Relaxed structures from a DFT study of interstitial H in amorphous In-Ga-Zn oxide (In:Ga:Zn = 4:1:1)

They can include metastable forms and reference structures, such as a clean host or a free molecule. Learned potentials proposed many of the starting structures, and made any amorphous part.

A periodic cell (Ga12HIn48O102Zn12, charge +1), relaxed in HSE06:
175
Lattice="13.2307 0 0 0 13.2307 0 0 0 13.2307" pbc="T T T"
Ga 2.585 9.954 0.164
In 8.039 0.286 0.301
O 10.985 4.671 0.335
O 0.784 9.702 0.318
O 6.337 12.375 0.335
Ga 10.987 2.879 0.393
In 7.253 8.778 0.43
O 3.449 2.133 0.566
In 9.402 6.046 0.57
Ga 12.727 8.328 0.86
In 4.583 5.934 0.978
In 12.895 11.353 0.955
In 7.089 3.7 1.08
O 11.488 9.741 1.097
O 8.685 10.118 1.146
O 1.048 12.977 1.226
In 1.909 3.469 1.425
O 11.131 7.089 1.431
O 11.419 12.808 1.45
O 3.72 13.003 1.608
O 3.361 10.42 1.743
Zn 5.115 11.646 1.676
O 0.388 5.108 1.868
O 8.341 7.462 1.934
Ga 4.503 1.358 1.977
In 12.777 1.089 2.121
O 8.64 4.612 2.073
O 6.144 9.865 2.079
O 6.232 2.046 2.165
O 11.035 2.409 2.191
O 3.245 4.797 2.19
O 3.61 7.351 2.227
In 10.017 8.786 2.294
O 0.415 7.737 2.42
O 8.426 13.085 2.433
O 5.998 5.176 2.513
Zn 1.907 6.404 2.469
Zn 2.216 11.839 2.591
In 7.636 11.063 2.91
O 0.914 2.427 2.967
In 4.478 9.013 2.954
In 12.125 6.212 3.147
O 0.338 10.88 3.096
In 10.344 12.463 3.183
O 5.886 12.586 3.344
O 3.777 2.233 3.403
In 9.818 3.572 3.364
In 7.4 6.469 3.473
O 9.636 10.481 3.647
In 4.791 3.994 3.732
In 7.14 1.037 3.896
O 11.373 8.175 3.888
O 12.076 0.241 4.037
In 0.054 9.066 4.018
O 10.699 5.145 4.326
O 1.887 12.7 4.273
O 5.892 7.855 4.353
O 3.876 10.241 4.479
In 2.443 1.338 4.602
O 8.661 2.397 4.591
Zn 0.359 3.657 4.595
O 0.327 5.598 4.648
O 8.623 7.778 4.882
O 6.04 2.696 5.012
O 6.978 10.763 5.02
In 0.102 11.988 4.967
O 7.726 5.188 5.064
O 9.606 12.943 5.1
O 4.008 5.159 5.192
Zn 4.548 6.905 5.232
O 1.49 8.112 5.207
In 5.116 11.864 5.162
H 11.277 3.806 5.29
In 10.363 9.215 5.426
O 11.798 3.042 5.64
O 12.256 10.222 5.626
In 11.119 0.919 5.826
O 1.365 2.541 5.761
Ga 7.645 3.497 5.773
In 7.155 8.877 5.847
O 6.705 0.126 5.946
O 3.88 0.281 5.949
In 9.417 6.078 6.016
Ga 0.948 6.556 6.103
In 2.868 9.46 6.114
In 8.288 12.013 6.339
O 1.496 10.95 6.628
O 10.699 7.529 6.676
O 8.917 10.009 6.724
In 5.349 1.631 6.758
O 3.75 7.714 6.779
O 12.542 12.879 6.784
O 9.427 4.181 6.972
Zn 3.634 4.794 7.004
O 4.387 10.906 7
O 1.647 5.115 7.16
In 2.774 12.391 7.388
O 3.857 2.945 7.524
O 6.962 3.355 7.511
Zn 12.882 10.783 7.522
O 10.266 1.481 7.625
O 0.338 7.242 7.745
In 1.666 2.825 7.75
In 11.177 3.363 7.82
O 6.393 8.603 7.797
O 8.196 6.241 8.037
O 1.964 0.821 8.362
In 11.683 7.724 8.401
O 8.887 12.196 8.372
O 12.888 2.396 8.53
Ga 8.198 4.439 8.523
O 12.106 5.176 8.573
In 4.709 7.353 8.573
Zn 9.549 10.329 8.591
O 11.518 9.833 8.664
In 12.987 0.379 8.756
O 5.354 1.088 8.799
O 4.348 5.359 8.757
Ga 0.747 5.59 8.762
Ga 7.603 7.695 8.944
In 5.049 10.571 8.904
Zn 5.398 3.442 8.981
Ga 9.717 0.481 9.07
O 0.338 11.73 9.233
O 3.419 11.959 9.378
Zn 6.864 0.164 9.538
O 1.526 3.874 9.601
O 8.846 8.819 9.604
O 9.737 4.006 9.73
O 4.122 8.938 9.757
In 3.479 0.943 9.902
O 8.346 1.25 10.013
O 11.253 0.234 10.053
O 7.01 4.124 10.079
O 1.684 6.397 10.135
O 6.291 11.655 10.073
Ga 11.154 5.13 10.193
O 10.933 6.971 10.247
O 6.33 7.162 10.19
Zn 2.021 11.081 10.364
O 4.157 2.997 10.544
In 3.118 4.868 10.549
O 0.863 9.568 10.49
In 12.318 10.639 10.584
Ga 9.811 8.235 11.082
O 1.725 1.089 11.247
In 0.554 2.796 11.273
In 8.461 2.95 11.275
O 12.326 4.309 11.284
In 1.385 7.908 11.439
O 10.704 9.742 11.507
In 6.46 5.563 11.624
In 4.85 8.135 11.625
O 4.429 0.419 11.738
O 4.266 6.053 11.733
In 5.309 11.703 11.925
In 11.171 0.281 12.203
O 2.998 11.377 12.223
O 12.493 11.929 12.188
In 4.995 2.367 12.33
O 5.885 9.748 12.329
O 8.825 7.62 12.461
O 9.426 12.425 12.524
O 8.167 4.713 12.577
O 3.022 8.385 12.583
O 9.745 1.939 12.664
O 7.067 2.033 12.732
O 1.484 4.081 12.678
O 13.118 7.226 12.657
In 2.543 0.184 13.001
O 12.486 1.904 13.013
Zn 10.006 10.676 13.045
O 5.463 4.246 13.141
In 12.94 5.247 13.109
O 6.056 7.1 13.226

A periodic cell (Ga12HIn48O102Zn12, charge +1), relaxed in r2SCAN:
175
Lattice="13.2307 0 0 0 13.2307 0 0 0 13.2307" pbc="T T T"
Ga 2.567 9.934 0.116
O 0.758 9.676 0.227
In 8.07 0.292 0.285
O 6.371 12.358 0.337
O 10.991 4.641 0.443
In 7.273 8.765 0.387
Ga 10.965 2.847 0.52
O 3.469 2.046 0.622
In 9.438 6.049 0.579
Ga 12.719 8.319 0.821
In 4.583 5.932 0.965
In 12.914 11.338 0.954
In 7.107 3.648 1.069
O 11.495 9.75 1.108
O 8.706 10.079 1.133
O 1.06 12.951 1.226
In 1.975 3.4 1.427
O 11.14 7.113 1.386
O 11.409 12.806 1.402
O 3.712 12.89 1.515
Zn 5.133 11.578 1.626
O 3.343 10.355 1.7
O 0.424 5.075 1.866
O 8.35 7.389 1.933
In 12.834 1.047 2.131
Ga 4.607 1.134 2.122
O 6.142 9.865 2.095
O 6.254 2.078 2.183
O 8.771 4.24 2.245
O 3.287 4.769 2.189
O 11.102 2.325 2.288
O 3.634 7.294 2.319
In 10.033 8.763 2.307
O 0.422 7.718 2.384
O 6.094 5.21 2.496
Zn 1.912 6.366 2.461
O 8.396 13.047 2.456
Zn 2.263 11.8 2.584
In 7.696 11.029 2.869
O 0.942 2.408 2.992
H 8.285 4.543 3.033
In 4.421 9.034 2.965
In 12.125 6.219 3.123
O 0.41 10.84 3.069
In 10.372 12.476 3.172
O 5.639 12.893 3.289
O 3.794 2.201 3.375
In 7.247 6.7 3.551
O 9.669 10.482 3.638
In 4.825 3.974 3.681
In 10.261 3.407 3.831
In 7.177 1.103 3.916
O 11.371 8.191 3.898
O 12.153 0.134 4.017
In 0.076 9.034 4.011
O 10.519 5.406 4.181
O 1.966 12.69 4.258
O 5.771 7.975 4.443
O 3.803 10.332 4.433
In 2.409 1.378 4.577
Zn 0.217 3.607 4.616
O 8.65 2.425 4.681
O 0.267 5.564 4.663
O 8.525 7.915 4.879
O 6.942 10.887 4.918
O 6.035 2.755 5.031
O 7.699 5.234 4.967
In 0.192 11.934 4.967
In 5.053 11.968 5.104
O 9.649 12.952 5.09
O 3.995 5.123 5.171
Zn 4.433 6.888 5.199
O 1.554 8.065 5.163
O 11.673 2.892 5.398
In 10.353 9.296 5.425
O 12.292 10.201 5.633
O 1.33 2.565 5.752
Ga 7.635 3.571 5.792
O 6.696 0.179 5.933
In 11.226 0.842 5.853
In 9.389 6.162 5.933
In 7.084 9.036 5.899
O 3.861 0.346 5.979
Ga 0.956 6.532 6.08
In 2.896 9.466 6.109
In 8.287 12.122 6.36
O 1.51 10.938 6.634
O 10.617 7.62 6.689
O 8.866 10.101 6.727
In 5.357 1.681 6.779
O 3.757 7.713 6.798
O 12.61 12.813 6.821
O 9.388 4.273 6.932
Zn 3.674 4.804 7.009
O 4.426 10.918 6.953
O 1.675 5.121 7.156
In 2.79 12.399 7.391
O 6.944 3.434 7.536
In 11.214 3.408 7.512
Zn 12.89 10.811 7.539
O 10.235 1.519 7.577
O 3.858 2.962 7.565
In 1.676 2.844 7.733
O 0.337 7.246 7.712
O 6.356 8.737 7.87
O 8.114 6.304 8.011
O 12.866 2.406 8.323
O 1.974 0.835 8.371
In 11.687 7.754 8.379
O 8.915 12.261 8.402
Ga 8.19 4.506 8.539
O 12.093 5.162 8.5
In 4.668 7.344 8.618
Zn 9.54 10.386 8.602
Ga 0.739 5.584 8.742
O 11.504 9.876 8.66
In 13.037 0.417 8.787
O 5.404 1.113 8.821
O 4.328 5.343 8.795
In 5.114 10.547 8.867
Zn 5.393 3.478 9.029
Ga 7.586 7.755 8.963
Ga 9.763 0.57 9.071
O 0.378 11.744 9.25
O 3.47 11.955 9.363
Zn 6.912 0.162 9.542
O 1.47 3.852 9.61
O 8.857 8.861 9.612
O 9.664 4.058 9.76
O 4.078 8.969 9.772
In 3.501 0.953 9.889
O 8.374 1.268 10.045
O 11.297 0.348 10.078
O 6.997 4.157 10.124
Ga 11.153 5.093 10.122
O 1.687 6.39 10.109
O 6.347 11.646 10.062
O 10.941 6.952 10.21
O 6.315 7.194 10.207
Zn 2.066 11.036 10.312
O 0.882 9.53 10.405
O 4.144 2.988 10.576
In 3.056 4.827 10.628
In 12.351 10.631 10.584
Ga 9.839 8.217 11.064
O 1.7 1.067 11.225
In 0.523 2.773 11.3
In 8.476 2.964 11.293
O 12.289 4.297 11.284
In 1.366 7.893 11.428
O 10.771 9.686 11.543
In 6.456 5.57 11.647
In 4.821 8.143 11.628
O 4.429 0.399 11.726
O 4.25 6.048 11.758
In 5.32 11.709 11.897
In 11.185 0.283 12.238
O 2.993 11.338 12.171
O 12.519 11.934 12.181
O 5.874 9.753 12.343
In 4.968 2.344 12.384
O 8.82 7.594 12.428
O 9.438 12.386 12.497
O 1.539 4.08 12.648
O 13.085 7.191 12.627
O 3.001 8.319 12.622
O 7.058 2.023 12.708
O 8.181 4.708 12.692
O 9.715 1.92 12.77
In 2.544 0.165 12.98
Zn 10.056 10.663 13.048
O 12.487 1.927 13.053
O 5.466 4.243 13.149
In 12.946 5.207 13.112
O 6.057 7.107 13.226

A periodic cell (Ga12HIn48O102Zn12, charge +1), relaxed in HSE06:
175
Lattice="13.2307 0 0 0 13.2307 0 0 0 13.2307" pbc="T T T"
Ga 2.579 9.941 0.116
In 8.05 0.296 0.292
O 0.776 9.695 0.267
O 6.359 12.363 0.331
O 10.969 4.63 0.408
In 7.272 8.758 0.373
Ga 10.948 2.836 0.51
O 3.483 2.06 0.635
In 9.436 6.046 0.571
Ga 12.746 8.323 0.838
In 4.618 5.931 1.003
In 12.902 11.341 0.951
In 7.095 3.642 1.06
O 11.506 9.735 1.1
O 8.712 10.048 1.122
O 1.043 12.954 1.209
O 11.148 7.095 1.39
O 11.408 12.789 1.438
In 1.983 3.402 1.474
O 3.697 12.914 1.53
Zn 5.133 11.612 1.647
O 3.359 10.369 1.699
O 0.4 5.099 1.916
O 8.358 7.373 1.934
In 12.816 1.035 2.139
Ga 4.596 1.158 2.129
O 6.151 9.882 2.089
O 6.252 2.079 2.189
O 8.749 4.21 2.243
O 3.287 4.788 2.194
O 11.112 2.34 2.28
O 3.642 7.322 2.282
In 10.048 8.749 2.284
Zn 1.916 6.387 2.438
O 0.425 7.731 2.408
O 6.097 5.203 2.517
O 8.378 13.022 2.464
Zn 2.243 11.808 2.577
In 4.441 9.044 2.949
In 7.716 10.999 2.862
O 0.932 2.389 2.987
H 8.265 4.505 3.029
In 12.124 6.224 3.143
O 0.406 10.837 3.083
In 10.362 12.465 3.183
O 5.613 12.915 3.308
O 3.782 2.224 3.383
In 7.276 6.684 3.556
O 9.673 10.468 3.622
In 4.825 3.979 3.697
In 10.253 3.393 3.826
In 7.162 1.1 3.913
O 11.37 8.196 3.889
O 12.139 0.125 4.026
In 0.069 9.039 4.021
O 10.519 5.383 4.175
O 1.939 12.703 4.255
O 5.802 7.971 4.413
O 3.834 10.31 4.443
In 2.4 1.376 4.567
Zn 0.213 3.614 4.64
O 8.634 2.423 4.666
O 0.218 5.574 4.717
O 8.534 7.896 4.889
O 6.948 10.881 4.909
O 6.027 2.748 5.043
O 7.712 5.225 4.975
In 0.181 11.931 4.963
In 5.062 11.959 5.108
O 9.651 12.947 5.093
O 4.041 5.151 5.168
Zn 4.466 6.917 5.218
O 1.517 8.086 5.208
O 11.668 2.868 5.385
In 10.355 9.281 5.415
O 12.283 10.205 5.626
O 1.397 2.615 5.743
Ga 7.631 3.562 5.792
O 6.692 0.167 5.93
In 11.224 0.828 5.855
In 9.405 6.142 5.931
In 7.104 9.034 5.878
O 3.851 0.332 5.971
Ga 0.926 6.544 6.11
In 2.89 9.482 6.102
In 8.289 12.119 6.347
O 1.517 10.951 6.639
O 10.618 7.611 6.679
O 8.879 10.109 6.701
In 5.334 1.662 6.761
O 3.776 7.756 6.791
O 12.611 12.811 6.817
O 9.418 4.271 6.94
Zn 3.657 4.793 6.982
O 4.424 10.934 6.96
O 1.673 5.138 7.174
In 2.789 12.407 7.393
O 6.976 3.427 7.54
In 11.233 3.396 7.489
Zn 12.888 10.816 7.539
O 10.254 1.516 7.574
O 3.864 2.963 7.559
In 1.685 2.832 7.738
O 0.292 7.226 7.743
O 6.387 8.712 7.835
O 8.142 6.288 8.014
O 12.884 2.385 8.267
O 1.979 0.832 8.385
In 11.653 7.758 8.381
O 8.912 12.265 8.38
Ga 8.214 4.5 8.544
O 12.092 5.113 8.513
In 4.713 7.365 8.586
Zn 9.539 10.384 8.584
O 4.365 5.37 8.736
O 11.509 9.869 8.66
In 13.023 0.416 8.777
O 5.39 1.119 8.803
Ga 0.717 5.566 8.754
Ga 7.602 7.741 8.946
In 5.086 10.568 8.869
Zn 5.431 3.439 9.008
Ga 9.75 0.575 9.059
O 0.35 11.753 9.271
O 3.45 11.959 9.359
Zn 6.896 0.173 9.542
O 1.489 3.839 9.617
O 8.873 8.844 9.592
O 9.655 4.062 9.796
O 4.118 8.962 9.751
In 3.499 0.956 9.902
O 8.368 1.27 10.042
O 11.285 0.366 10.065
O 7 4.154 10.129
Ga 11.16 5.075 10.134
O 1.68 6.375 10.107
O 6.31 11.66 10.06
O 10.941 6.941 10.201
O 6.338 7.195 10.195
Zn 2.046 11.063 10.335
In 3.128 4.861 10.494
O 0.882 9.54 10.455
O 4.158 2.996 10.564
In 12.344 10.613 10.59
Ga 9.836 8.205 11.056
O 1.72 1.091 11.256
In 0.552 2.795 11.346
In 8.457 2.963 11.3
O 12.327 4.323 11.29
In 1.375 7.875 11.419
O 10.752 9.682 11.524
In 6.447 5.569 11.637
In 4.832 8.14 11.612
O 4.435 0.413 11.726
O 4.274 6.051 11.688
In 5.317 11.709 11.905
In 11.161 0.289 12.21
O 3.004 11.357 12.185
O 12.445 11.907 12.19
O 5.882 9.747 12.329
In 4.949 2.365 12.382
O 8.828 7.588 12.428
O 9.427 12.404 12.525
O 3.009 8.348 12.577
O 7.033 2.027 12.713
O 8.158 4.715 12.699
O 13.139 7.183 12.665
O 9.678 1.924 12.776
O 1.469 4.042 12.758
In 2.556 0.179 12.996
O 12.436 1.899 13.019
Zn 10.059 10.668 13.035
O 5.457 4.258 13.157
In 12.929 5.209 13.156
O 6.046 7.11 13.22

A periodic cell (Ga12HIn48O102Zn12, charge +1), relaxed in r2SCAN:
175
Lattice="13.2307 0 0 0 13.2307 0 0 0 13.2307" pbc="T T T"
Ga 2.561 9.923 0.137
In 8.052 0.292 0.31
O 0.746 9.68 0.262
In 7.269 8.772 0.393
O 6.348 12.36 0.351
Ga 11.006 2.917 0.531
O 11.135 4.716 0.497
O 3.507 2.031 0.621
In 9.444 6.018 0.642
Ga 12.7 8.329 0.838
In 4.601 5.902 0.968
In 12.897 11.355 0.956
O 11.483 9.769 1.137
O 8.684 10.148 1.11
In 7.182 3.715 1.181
O 1.051 12.946 1.248
In 2.015 3.374 1.387
O 11.132 7.158 1.438
O 11.389 12.839 1.394
O 3.703 12.883 1.548
Zn 5.097 11.545 1.613
O 0.537 5.06 1.719
O 3.337 10.325 1.727
O 8.331 7.481 1.933
Ga 4.648 1.11 2.133
In 12.799 1.088 2.112
O 6.137 9.878 2.079
O 6.287 2.072 2.197
O 8.765 4.582 2.234
O 3.288 4.748 2.202
O 3.611 7.317 2.211
O 11.092 2.447 2.319
In 9.978 8.808 2.271
O 0.373 7.669 2.42
O 6.035 5.186 2.534
Zn 1.957 6.356 2.475
O 8.394 13.061 2.46
Zn 2.244 11.768 2.585
In 12.237 5.972 2.881
In 7.659 11.062 2.87
O 0.95 2.409 2.959
In 4.477 8.972 2.971
O 0.37 10.788 3.087
In 10.355 12.479 3.162
O 5.665 12.872 3.296
O 3.806 2.16 3.384
In 7.472 6.437 3.49
O 9.662 10.48 3.643
In 10.066 3.639 3.725
In 4.787 3.955 3.708
In 7.181 1.115 3.94
O 12.135 0.141 3.994
O 11.261 8.16 3.983
In 0.081 8.98 4.043
O 10.6 5.613 4.192
H 10.942 7.258 4.27
O 1.956 12.639 4.265
O 5.875 7.877 4.351
O 3.847 10.259 4.448
In 2.387 1.341 4.544
Zn 0.156 3.538 4.611
O 0.327 5.505 4.564
O 8.627 2.488 4.675
O 8.583 7.902 4.92
O 6.935 10.871 4.92
In 0.156 11.923 4.952
O 6.011 2.752 5.061
In 5.041 11.945 5.104
O 9.609 12.956 5.081
O 3.946 5.122 5.182
O 7.591 5.315 5.213
Zn 4.6 6.822 5.205
O 1.55 8.021 5.17
O 11.568 2.968 5.32
In 10.281 9.382 5.501
O 12.268 10.161 5.604
O 1.237 2.448 5.74
In 11.184 0.903 5.784
Ga 7.599 3.575 5.831
In 7.048 8.985 5.839
O 6.681 0.177 5.939
O 3.84 0.319 5.974
Ga 0.956 6.46 6.036
In 2.905 9.42 6.113
In 9.284 6.227 6.154
In 8.263 12.131 6.383
O 1.494 10.896 6.626
O 10.644 7.662 6.712
In 5.327 1.659 6.788
O 3.821 7.676 6.762
O 8.796 10.113 6.783
O 12.544 12.802 6.775
O 9.373 4.278 6.976
Zn 3.664 4.812 7.026
O 4.404 10.901 6.962
O 1.645 5.061 7.131
In 2.766 12.372 7.393
In 11.215 3.421 7.459
Zn 12.884 10.81 7.53
O 10.238 1.525 7.557
O 3.842 2.956 7.555
O 6.931 3.412 7.58
In 1.678 2.813 7.699
O 0.358 7.202 7.682
O 6.366 8.705 7.854
O 8.153 6.302 8.114
O 12.857 2.414 8.277
O 1.961 0.816 8.374
In 11.738 7.77 8.394
O 8.91 12.281 8.42
O 12.079 5.158 8.484
Ga 8.175 4.471 8.592
In 4.686 7.325 8.611
Zn 9.511 10.403 8.647
In 12.996 0.422 8.721
Ga 0.731 5.539 8.733
O 11.491 9.891 8.651
O 5.387 1.084 8.821
O 4.29 5.335 8.817
In 5.096 10.535 8.873
Zn 5.372 3.479 9.046
Ga 7.579 7.782 9.003
Ga 9.759 0.602 9.067
O 0.357 11.766 9.229
O 3.456 11.942 9.372
Zn 6.915 0.16 9.544
O 1.476 3.816 9.585
O 8.856 8.873 9.659
O 9.653 4.05 9.787
O 4.074 8.941 9.765
In 3.499 0.94 9.902
O 8.365 1.289 10.042
O 11.297 0.377 10.073
O 6.977 4.142 10.147
Ga 11.14 5.086 10.102
O 6.346 11.635 10.052
O 1.601 6.333 10.163
O 10.969 6.954 10.216
O 6.306 7.183 10.221
Zn 2.043 11.063 10.335
O 0.851 9.558 10.385
O 4.152 2.972 10.599
In 12.326 10.674 10.572
In 3.025 4.796 10.684
Ga 9.86 8.205 11.093
O 1.712 1.03 11.24
O 12.276 4.239 11.242
In 0.529 2.722 11.259
In 8.486 2.967 11.329
In 1.347 7.922 11.397
In 4.814 8.118 11.636
O 10.778 9.697 11.552
O 4.447 0.394 11.736
In 6.478 5.559 11.674
O 4.246 6.02 11.791
In 5.328 11.703 11.895
In 11.18 0.327 12.242
O 2.976 11.337 12.193
O 12.492 11.955 12.186
O 5.861 9.743 12.339
In 5.026 2.34 12.399
O 8.858 7.6 12.473
O 9.425 12.431 12.482
O 1.609 4.052 12.557
O 13.079 7.222 12.627
O 2.978 8.335 12.583
O 8.223 4.713 12.665
O 7.103 2.025 12.75
O 9.785 1.975 12.764
In 2.559 0.156 13.004
In 13.04 5.211 12.96
Zn 10.033 10.7 13.02
O 12.529 1.954 13.094
O 5.533 4.227 13.188
O 6.069 7.102 13.227

A periodic cell (Ga12HIn48O102Zn12, charge +1), relaxed in HSE06:
175
Lattice="13.2307 0 0 0 13.2307 0 0 0 13.2307" pbc="T T T"
Ga 2.571 9.935 0.139
In 8.028 0.289 0.319
O 0.764 9.697 0.304
O 6.337 12.359 0.349
O 11.113 4.707 0.41
In 7.277 8.757 0.383
Ga 10.996 2.914 0.514
O 3.513 2.044 0.629
In 9.443 5.996 0.642
Ga 12.728 8.328 0.852
In 4.631 5.902 0.988
In 12.884 11.356 0.952
O 11.497 9.749 1.13
O 8.694 10.112 1.101
In 7.176 3.709 1.173
O 1.036 12.941 1.229
In 2.021 3.389 1.406
O 11.152 7.132 1.442
O 11.39 12.824 1.427
Zn 5.103 11.582 1.647
O 3.691 12.908 1.561
O 0.524 5.079 1.737
O 3.351 10.343 1.728
O 8.342 7.461 1.944
Ga 4.636 1.135 2.142
In 12.787 1.083 2.109
O 6.149 9.89 2.081
O 6.292 2.065 2.193
O 8.784 4.532 2.188
O 3.292 4.769 2.198
O 3.638 7.335 2.198
In 9.996 8.785 2.244
O 11.112 2.469 2.303
Zn 1.969 6.384 2.433
O 0.381 7.682 2.446
O 6.047 5.182 2.55
O 8.378 13.028 2.471
Zn 2.224 11.781 2.578
O 0.949 2.395 2.936
In 12.256 5.99 2.914
In 7.691 11.02 2.868
In 4.49 8.992 2.959
O 0.362 10.785 3.107
In 10.349 12.47 3.172
O 5.632 12.9 3.317
O 3.801 2.191 3.39
In 7.454 6.464 3.507
O 9.674 10.46 3.625
In 10.057 3.633 3.704
In 4.792 3.969 3.721
In 7.164 1.112 3.936
O 12.124 0.139 3.998
O 11.253 8.146 3.98
In 0.072 8.988 4.06
O 10.609 5.591 4.174
H 10.923 7.25 4.258
O 5.88 7.885 4.35
O 1.929 12.657 4.263
In 2.389 1.341 4.527
O 3.873 10.248 4.461
Zn 0.154 3.537 4.629
O 0.296 5.511 4.609
O 8.619 2.483 4.653
O 8.573 7.891 4.936
O 6.942 10.868 4.912
In 0.143 11.926 4.947
O 6.011 2.744 5.065
In 5.054 11.941 5.111
O 9.623 12.941 5.087
O 4.002 5.14 5.194
O 7.632 5.294 5.184
Zn 4.586 6.864 5.225
O 1.517 8.042 5.213
O 11.569 2.945 5.314
In 10.277 9.366 5.491
O 12.254 10.163 5.598
O 1.312 2.498 5.726
In 11.183 0.893 5.785
Ga 7.602 3.564 5.822
In 7.056 8.992 5.836
O 6.683 0.168 5.938
O 3.839 0.309 5.969
Ga 0.933 6.469 6.065
In 2.897 9.442 6.11
In 9.284 6.213 6.157
In 8.271 12.134 6.377
O 1.5 10.913 6.633
O 10.627 7.656 6.712
In 5.314 1.649 6.775
O 3.815 7.717 6.772
O 8.807 10.124 6.76
O 12.548 12.802 6.769
O 9.396 4.278 6.985
Zn 3.652 4.804 7.021
O 4.403 10.916 6.97
O 1.646 5.075 7.149
In 11.23 3.411 7.436
In 2.767 12.386 7.391
Zn 12.878 10.819 7.531
O 10.254 1.522 7.554
O 3.849 2.955 7.553
O 6.955 3.405 7.57
In 1.688 2.803 7.702
O 0.316 7.181 7.709
O 6.379 8.678 7.83
O 8.157 6.284 8.107
O 12.874 2.394 8.215
O 1.965 0.814 8.387
In 11.707 7.765 8.394
O 8.915 12.282 8.404
O 12.077 5.116 8.491
Ga 8.187 4.46 8.593
In 4.702 7.336 8.598
Zn 9.508 10.391 8.634
In 12.982 0.424 8.714
Ga 0.716 5.519 8.747
O 11.497 9.877 8.652
O 5.371 1.096 8.811
O 4.302 5.355 8.798
In 5.061 10.553 8.882
Zn 5.386 3.45 9.037
Ga 7.579 7.763 8.99
Ga 9.746 0.608 9.058
O 0.321 11.775 9.251
O 3.432 11.947 9.365
Zn 6.894 0.173 9.552
O 1.489 3.803 9.591
O 8.859 8.848 9.644
O 9.641 4.056 9.816
O 4.105 8.935 9.76
In 3.496 0.941 9.916
O 8.357 1.291 10.038
O 11.287 0.406 10.063
O 6.973 4.136 10.144
Ga 11.145 5.066 10.108
O 6.306 11.648 10.053
O 1.604 6.324 10.161
O 10.966 6.94 10.207
O 6.314 7.177 10.216
O 0.853 9.572 10.436
Zn 2.022 11.094 10.355
O 4.154 2.977 10.603
In 3.06 4.813 10.625
In 12.317 10.651 10.578
Ga 9.852 8.188 11.088
O 12.329 4.261 11.225
O 1.728 1.042 11.266
In 0.56 2.736 11.299
In 8.469 2.965 11.334
In 1.367 7.91 11.385
O 10.753 9.691 11.529
In 4.828 8.117 11.633
O 4.455 0.4 11.736
In 6.464 5.549 11.665
O 4.255 6.022 11.766
In 5.326 11.697 11.907
In 11.155 0.336 12.218
O 2.988 11.354 12.205
O 12.411 11.926 12.195
O 5.876 9.736 12.331
In 5.015 2.349 12.403
O 8.875 7.589 12.485
O 9.412 12.448 12.512
O 1.585 4.045 12.611
O 2.989 8.365 12.553
O 8.194 4.715 12.657
O 13.137 7.222 12.654
O 7.087 2.02 12.753
O 9.766 1.978 12.757
In 2.573 0.167 13.018
In 13.032 5.216 12.976
Zn 10.034 10.707 13.004
O 12.498 1.931 13.067
O 5.528 4.231 13.196
O 6.067 7.101 13.221
